Relaxed structures: Pnma SrY2O4(001) on P42/mnm SnO2(110)

2 cells of SrY2O4(001) on 3 of SnO2(110), with [010] along [1-10]; the film is strained by −1.3% and −4.2% in the plane and +1.6% along its normal. The learned potential PET-MAD placed the film on the substrate, for up to three pairs of terminations. DFT then relaxed up to 6 Å on each side of the interface, with the rest of the substrate held and the rest of the film rigid, and the same atoms of each slab alone.

The interface (136 O, 36 Sn, 16 Sr and 32 Y atoms), relaxed in r2SCAN+rVV10:
220
Lattice="0 6.7203 0 -9.6145 0 0 0 0 57.6" pbc="T T F"
O -6.411 0 7.074
O -3.206 0 7.074
O -0.001 0 7.074
O -8.012 2.111 8.247
O -4.807 2.111 8.247
O -1.602 2.111 8.247
O -8.013 4.6 8.245
O -4.808 4.6 8.245
O -1.603 4.6 8.245
Sn -8.012 6.716 8.239
Sn -4.808 6.716 8.239
Sn -1.603 6.716 8.239
Sn -6.411 3.356 8.51
Sn -3.206 3.356 8.51
Sn -0.001 3.356 8.51
O -9.613 6.716 9.687
O -6.408 6.716 9.687
O -3.203 6.716 9.687
O -6.41 3.359 10.503
O -3.205 3.359 10.503
O -0.001 3.359 10.503
Sn -6.41 6.718 11.734
Sn -3.205 6.718 11.734
Sn 0 6.718 11.734
O -8.012 1.313 11.78
O -4.807 1.313 11.78
O -1.602 1.313 11.78
Sn -8.012 3.358 11.823
Sn -4.808 3.358 11.823
Sn -1.603 3.358 11.823
O -8.012 5.403 11.781
O -4.807 5.403 11.781
O -1.603 5.403 11.781
O -6.41 3.36 13.079
O -3.205 3.36 13.079
O 0 3.36 13.079
O -6.41 0 13.827
O -3.205 0 13.827
O 0 0 13.827
Sn -8.012 0 15.134
Sn -4.807 0 15.134
Sn -1.602 0 15.134
O -8.012 2.054 15.134
O -4.807 2.054 15.134
O -1.602 2.054 15.134
Sn -6.41 3.36 15.134
Sn -3.205 3.36 15.134
Sn 0 3.36 15.134
O -8.012 4.666 15.134
O -4.807 4.666 15.134
O -1.602 4.666 15.134
O -6.41 0 16.44
O -3.205 0 16.44
O 0 0 16.44
O -6.41 3.36 17.188
O -3.205 3.36 17.188
O 0 3.36 17.188
Sn -6.41 0 18.494
Sn -3.205 0 18.494
Sn 0 0 18.494
O -8.012 1.306 18.494
O -4.807 1.306 18.494
O -1.602 1.306 18.494
Sn -8.012 3.36 18.494
Sn -4.807 3.36 18.494
Sn -1.602 3.36 18.494
O -8.012 5.414 18.494
O -4.807 5.414 18.494
O -1.602 5.414 18.494
O -6.41 3.36 19.8
O -3.205 3.36 19.8
O 0 3.36 19.8
O -6.41 0 20.548
O -3.205 0 20.548
O 0 0 20.548
Sn -1.574 0.007 21.824
Sn -9.609 3.368 21.826
Sn -6.396 3.357 21.849
Sn -3.204 3.372 21.835
O -7.994 4.672 21.836
O -4.807 4.659 21.794
O -1.602 4.675 21.823
Sn -4.841 6.707 21.804
O -7.996 2.047 21.87
O -4.795 2.042 21.879
O -1.612 2.058 21.859
Sn -8.008 6.716 21.96
O -3.234 6.646 23.067
O -0.037 0.014 23.238
O -6.35 6.658 23.253
O -9.589 3.443 23.824
O -6.321 3.406 23.893
O -3.207 3.468 23.882
Sn -3.243 6.676 25.004
O -7.913 1.302 25.149
O -1.758 1.312 25.095
Sn -1.542 3.4 25.149
Sn -7.933 3.38 25.174
Sn -4.731 3.311 25.265
O -8.119 5.437 25.3
Sn -0.035 0.185 25.409
Sn -6.466 6.638 25.427
O -4.777 1.224 25.493
O -4.754 5.411 25.506
O -1.656 5.491 25.479
O -9.544 3.026 26.279
O -3.072 3.28 26.488
O -6.306 3.399 26.51
O -0.29 0.752 27.352
O -6.817 6.531 27.519
O -0.284 4.726 27.994
Sr -2.527 1.413 28.259
Sr -2.483 4.781 28.388
Y -9.185 2.847 28.542
Y -5.733 4.708 28.606
Y -5.854 1.467 28.802
Y -8.837 6.25 28.819
O -4.259 6.513 28.821
O -4.299 3.036 28.972
O -7.142 3.174 28.957
O -1.458 2.951 29.872
O -1.645 6.446 30.058
O -8.522 1.248 30.215
O -8.46 4.923 30.502
O -5.508 4.829 30.826
O -5.573 1.347 30.933
Y -3.985 6.441 31.266
Y -0.818 1.35 31.443
Y -4.115 3.079 31.371
Y -0.805 4.744 31.444
Sr -7.348 3.101 31.693
Sr -7.24 6.444 31.972
O -2.875 1.423 32.241
O -2.881 4.723 32.214
O -0.189 3.054 32.667
O -0.27 6.412 32.74
O -4.982 3.065 33.438
O -4.982 6.426 33.438
O -7.643 1.393 33.898
O -7.643 4.753 33.898
Sr -2.489 3.066 34.222
Sr -2.489 6.426 34.222
Y -5.601 1.389 34.717
Y -5.601 4.75 34.717
Y -8.891 3.068 34.753
Y -8.891 6.429 34.753
O -0.794 1.393 35.124
O -0.794 4.753 35.124
O -3.621 1.383 35.896
O -3.621 4.743 35.896
O -6.191 3.075 36.234
O -6.191 6.435 36.234
O -9.018 3.067 37.006
O -9.018 6.427 37.006
Y -0.921 1.391 37.377
Y -4.21 3.068 37.413
Y -0.921 4.752 37.377
Y -4.21 6.428 37.413
Sr -7.322 1.391 37.908
Sr -7.322 4.751 37.908
O -2.169 3.066 38.234
O -2.169 6.426 38.234
O -4.834 1.393 38.69
O -4.834 4.753 38.69
O -0.026 1.393 39.479
O -0.026 4.753 39.479
O -6.977 3.065 39.935
O -6.977 6.425 39.935
Sr -2.517 1.394 40.263
Sr -2.517 4.754 40.263
Y -5.729 1.389 40.794
Y -9.018 3.067 40.757
Y -5.729 4.749 40.794
Y -9.018 6.428 40.757
O -4.213 3.066 41.164
O -4.213 6.426 41.164
O -1.385 3.076 41.936
O -1.385 6.436 41.936
O -8.428 1.384 42.275
O -8.428 4.744 42.275
O -5.601 1.392 43.047
O -5.601 4.752 43.047
Y -4.084 3.067 43.418
Y -4.084 6.427 43.418
Y -0.794 1.389 43.453
Y -0.794 4.749 43.453
Sr -7.297 3.067 43.948
Sr -7.297 6.427 43.948
O -2.836 1.392 44.274
O -2.836 4.753 44.274
O -0.174 3.064 44.732
O -0.174 6.425 44.732
O -4.982 3.065 45.519
O -4.982 6.426 45.519
O -7.659 1.386 45.935
O -7.659 4.747 45.935
Sr -2.532 3.069 46.295
Sr -2.532 6.429 46.295
Y -5.611 1.385 46.803
Y -8.884 3.067 46.828
Y -5.611 4.745 46.803
Y -8.884 6.427 46.828
O -0.81 1.388 47.125
O -0.81 4.748 47.125
O -3.629 1.385 48.012
O -3.629 4.745 48.012
O -6.424 3.065 48.195
O -6.424 6.426 48.195
O -9.214 3.066 49.206
O -9.214 6.426 49.206
Y -1.295 1.385 49.273
Y -1.295 4.745 49.273
Y -4.378 3.064 49.675
Y -4.378 6.425 49.675
Sr -7.487 1.386 49.776
Sr -7.487 4.747 49.776
O -2.279 3.064 50.159
O -2.279 6.424 50.159
O -5.342 1.385 50.578
O -5.342 4.745 50.578

The strained slab of Pnma SrY2O4(001) alone (64 O, 16 Sr and 32 Y atoms), relaxed in r2SCAN+rVV10:
112
Lattice="0 6.7203 0 -9.6145 0 0 0 0 36" pbc="T T F"
O -0.519 1.404 6.518
O -0.519 4.764 6.518
O -7.085 3.084 6.929
O -7.085 6.444 6.929
Sr -2.659 1.404 7.312
Sr -2.659 4.764 7.312
Y -9.18 3.084 7.431
Y -9.18 6.444 7.431
Y -6.093 1.403 7.796
Y -6.093 4.764 7.796
O -4.395 3.083 7.874
O -4.395 6.444 7.874
O -1.599 3.084 8.882
O -1.599 6.444 8.882
O -8.444 1.404 9.08
O -8.444 4.764 9.08
O -5.62 1.403 9.945
O -5.62 4.763 9.945
Y -4.08 3.083 10.249
Y -4.08 6.443 10.249
Y -0.801 1.404 10.286
Y -0.801 4.764 10.286
Sr -7.337 3.084 10.797
Sr -7.337 6.445 10.797
O -2.855 1.403 11.132
O -2.855 4.763 11.132
O -0.185 3.085 11.568
O -0.185 6.445 11.568
O -4.984 3.081 12.351
O -4.984 6.441 12.351
O -7.645 1.409 12.811
O -7.645 4.769 12.811
Sr -2.491 3.081 13.135
Sr -2.491 6.441 13.135
Y -5.602 1.405 13.63
Y -5.602 4.765 13.63
Y -8.893 3.084 13.666
Y -8.893 6.444 13.666
O -0.796 1.408 14.037
O -0.796 4.769 14.037
O -3.623 1.398 14.808
O -3.623 4.758 14.808
O -6.192 3.09 15.146
O -6.192 6.45 15.146
O -9.02 3.082 15.919
O -9.02 6.442 15.919
Y -0.922 1.407 16.29
Y -4.212 3.083 16.325
Y -0.922 4.767 16.29
Y -4.212 6.443 16.325
Sr -7.323 1.406 16.82
Sr -7.323 4.766 16.82
O -2.171 3.081 17.147
O -2.171 6.441 17.147
O -4.836 1.409 17.603
O -4.836 4.769 17.603
O -0.027 1.408 18.392
O -0.027 4.769 18.392
O -6.979 3.08 18.848
O -6.979 6.44 18.848
Sr -2.518 1.409 19.176
Sr -2.518 4.769 19.176
Y -5.731 1.404 19.707
Y -9.02 3.083 19.669
Y -5.731 4.764 19.707
Y -9.02 6.443 19.669
O -4.214 3.081 20.077
O -4.214 6.441 20.077
O -1.387 3.092 20.848
O -1.387 6.452 20.848
O -8.43 1.399 21.187
O -8.43 4.759 21.187
O -5.603 1.407 21.96
O -5.603 4.768 21.96
Y -4.086 3.082 22.33
Y -4.086 6.442 22.33
Y -0.795 1.404 22.365
Y -0.795 4.764 22.365
Sr -7.299 3.082 22.86
Sr -7.299 6.442 22.86
O -2.838 1.408 23.186
O -2.838 4.768 23.186
O -0.176 3.08 23.645
O -0.176 6.44 23.645
O -4.984 3.081 24.431
O -4.984 6.441 24.431
O -7.661 1.402 24.848
O -7.661 4.762 24.848
Sr -2.534 3.084 25.208
Sr -2.534 6.444 25.208
Y -5.612 1.4 25.716
Y -8.886 3.082 25.74
Y -5.612 4.76 25.716
Y -8.886 6.442 25.74
O -0.812 1.403 26.038
O -0.812 4.763 26.038
O -3.63 1.401 26.924
O -3.63 4.761 26.924
O -6.426 3.081 27.108
O -6.426 6.441 27.108
O -9.216 3.082 28.118
O -9.216 6.442 28.118
Y -1.297 1.4 28.185
Y -1.297 4.761 28.185
Y -4.38 3.08 28.587
Y -4.38 6.44 28.587
Sr -7.489 1.402 28.688
Sr -7.489 4.762 28.688
O -2.28 3.079 29.072
O -2.28 6.439 29.072
O -5.344 1.4 29.491
O -5.344 4.76 29.491
